Relaxed point defects in CdSe (F-43m)

Each is one defect in a periodic cell, named by the atoms that it adds and removes. Nearby atoms may have rearranged, and its site needn't be the most stable one. Unless it was free, the lattice is the bulk crystal's, which may come from another functional.

One interstitial Li atom (Cd64LiSe64, charge +1), relaxed in r2SCAN:
129
Lattice="-12.2687 0 12.2687 0 12.2687 12.2687 -12.2687 12.2687 0" pbc="T T T"
Cd -0.018 0.021 0.017
Cd -3.07 3.073 0.006
Cd -6.126 6.13 0.01
Cd -9.208 9.202 0.133
Cd -3.068 0.01 3.068
Cd -6.129 3.071 3.066
Cd -0.006 3.073 3.07
Cd -9.193 6.125 3.091
Cd -3.067 6.13 3.068
Cd -12.28 9.212 3.091
Cd -6.126 9.194 3.091
Cd -9.21 12.281 3.091
Se -4.604 4.602 4.604
Se -7.671 7.667 4.608
Se -10.733 10.731 4.607
Se -13.799 13.799 4.604
Cd -6.121 0.02 6.121
Cd -9.195 3.091 6.125
Cd -3.066 3.071 6.129
Cd -12.264 6.142 6.14
Cd -6.138 6.136 6.137
Cd -0.008 6.131 6.127
Cd -15.312 9.214 6.124
Cd -9.202 9.203 6.143
Cd -3.091 9.193 6.125
Cd -12.267 12.269 6.135
Cd -6.14 12.266 6.14
Cd -9.21 15.317 6.126
Se -7.672 4.603 7.672
Se -10.734 7.667 7.669
Se -4.609 7.667 7.67
Se -13.795 10.732 7.67
Se -7.669 10.732 7.669
Se -16.872 13.798 7.675
Se -10.732 13.794 7.67
Se -13.796 16.873 7.673
Cd -9.206 0.135 9.203
Cd -12.281 3.093 9.21
Cd -6.126 3.09 9.195
Cd -15.315 6.128 9.21
Cd -9.202 6.144 9.202
Cd -3.092 6.124 9.192
Cd -18.273 9.205 9.201
Cd -12.26 9.204 9.201
Cd -6.144 9.203 9.201
Cd -0.132 9.202 9.207
Cd -15.311 12.282 9.193
Cd -9.201 12.262 9.201
Cd -3.091 12.281 9.208
Cd -12.276 15.317 9.192
Cd -6.126 15.317 9.209
Cd -9.199 18.285 9.201
Se -10.733 4.604 10.733
Se -13.795 7.668 10.733
Se -7.669 7.666 10.734
Se -10.734 10.733 10.734
Se -4.607 10.73 10.732
Se -13.8 13.802 10.743
Se -7.669 13.794 10.732
Se -16.87 16.867 10.744
Se -16.84 10.755 10.757
Se -19.917 13.827 10.759
Se -10.752 16.841 10.753
Se -13.833 19.91 10.758
Cd -9.21 3.092 12.28
Cd -12.267 6.137 12.266
Cd -6.14 6.141 12.264
Cd -15.312 9.194 12.279
Cd -9.201 9.203 12.259
Cd -3.091 9.211 12.279
Cd -18.388 12.283 12.286
Cd -12.263 12.266 12.263
Cd -6.135 12.269 12.266
Cd -15.337 15.337 12.267
Cd -9.192 15.316 12.276
Cd -12.284 18.385 12.282
Se -13.8 4.602 13.799
Se -16.873 7.672 13.8
Se -10.733 7.668 13.795
Se -13.802 10.741 13.802
Se -7.67 10.732 13.795
Se -19.917 10.752 13.831
Se -22.998 13.799 13.802
Se -16.864 13.806 13.81
Se -10.743 13.802 13.8
Se -4.604 13.799 13.799
Se -19.929 16.869 13.804
Se -13.809 16.86 13.809
Se -7.674 16.872 13.797
Se -16.87 19.926 13.803
Se -10.759 19.91 13.832
Se -13.8 22.996 13.799
Cd -9.21 6.128 15.314
Cd -12.278 9.193 15.312
Cd -6.124 9.213 15.312
Cd -15.337 12.268 15.336
Cd -9.193 12.281 15.311
Cd -18.405 15.338 15.337
Cd -12.268 15.337 15.336
Cd -15.337 18.406 15.336
Se -10.757 10.755 16.84
Se -19.916 19.915 16.842
Se -13.799 7.672 16.873
Se -16.87 10.74 16.87
Se -19.929 13.801 16.871
Se -13.81 13.806 16.863
Se -7.676 13.798 16.872
Se -22.998 16.875 16.876
Se -16.865 16.862 16.864
Se -10.744 16.867 16.87
Se -13.803 19.926 16.87
Se -16.875 22.998 16.874
Cd -9.202 9.204 18.275
Cd -12.287 12.283 18.386
Cd -15.337 15.338 18.404
Cd -18.389 18.391 18.388
Se -13.831 10.752 19.916
Se -16.871 13.801 19.928
Se -10.761 13.828 19.915
Se -19.916 16.842 19.916
Se -13.804 16.869 19.928
Se -16.842 19.915 19.915
Se -22.972 19.97 19.971
Se -19.968 22.974 19.968
Li -21.467 21.517 21.475
Se -13.802 13.798 22.998
Se -16.876 16.874 22.997
Se -19.969 19.972 22.973
Se -22.978 22.973 22.977
